Relaxed point defects in Ga2Cu2Li4Se5S3Cs4 (C2)

Each is one defect in a periodic cell, named by the atoms that it adds and removes. Nearby atoms may have rearranged, and its site needn't be the most stable one. Unless it was free, the lattice is the bulk crystal's, which may come from another functional.

One Ga vacancy (Cs16Cu8Ga7Li16S12Se20, net moment 3 μB), relaxed in r2SCAN:
79
Lattice="11.8314 0 0.0005 -17.7471 11.8143 -0.0007 -17.7222 0 14.3688" pbc="T T T"
Ga 5.917 0.019 0.001
Li -2.942 2.946 0.024
Li 5.918 2.891 0
Ga 0.002 5.831 0
Ga -5.914 5.963 0
Li -8.811 8.841 0.003
Li -11.829 8.86 -0.001
Cu -5.909 9.021 0.001
Cu 9.056 0.055 0.052
Li -2.962 5.898 0.067
S 7.353 1.321 1.249
Se 1.435 1.455 1.296
S -1.347 4.468 1.279
S -4.572 7.343 1.265
Se -7.338 10.394 1.298
Se -7.304 4.51 1.363
Se -10.43 7.268 1.371
Se -13.281 10.454 1.372
Cs -1.446 1.501 3.487
Cs -16.295 10.365 3.5
Cs 4.445 1.523 3.592
Cs -10.382 4.389 3.622
Cs -4.371 4.403 3.567
Cs -13.313 7.359 3.591
Cs -7.391 7.414 3.592
Cs -10.344 10.314 3.59
Se -4.341 1.442 5.805
Se -7.45 4.498 5.831
Se -16.186 7.278 5.818
Se -19.289 10.411 5.798
Se -13.34 10.444 5.791
S 1.562 1.341 5.905
S -13.409 4.494 5.87
S -10.212 7.317 5.895
Cu 0.019 0.049 7.129
Li -11.861 2.917 7.105
Li -11.814 5.898 7.107
Li -11.738 8.863 7.147
Ga -8.859 0.024 7.185
Cu -5.911 0.048 7.241
Ga -2.942 0.021 7.185
Li -8.86 2.891 7.184
Cu -2.944 3.049 7.184
Ga -14.775 5.837 7.184
Ga -8.859 5.951 7.184
Cu -20.691 8.804 7.183
Li -17.812 8.862 7.222
Li -14.775 8.866 7.185
Li -5.858 2.916 7.266
Li -17.736 5.897 7.26
S -7.45 1.341 8.466
S -16.142 4.494 8.497
Se -10.269 4.499 8.538
S -19.338 7.317 8.474
Se -1.545 1.445 8.566
Se -13.364 7.278 8.551
Se -22.092 10.412 8.568
Se -16.211 10.445 8.578
Cs -19.168 4.39 10.745
Cs -10.333 1.524 10.776
Cs -13.348 4.403 10.802
Cs -22.158 7.415 10.776
Cs -16.237 7.358 10.777
Cs -19.207 10.314 10.779
Cs -4.442 1.501 10.881
Cs -25.087 10.365 10.87
Se -22.246 4.51 13.005
Se -19.119 7.268 12.998
Se -28.101 10.455 12.997
S -13.242 1.321 13.121
Se -7.324 1.457 13.072
S -16.372 4.467 13.09
S -24.977 7.342 13.104
Se -22.211 10.394 13.065
Cu -14.945 0.052 14.317
Li -14.777 2.947 14.347
Li -14.758 5.897 14.302
Cu -17.719 2.809 14.367
Li -20.737 8.841 14.366
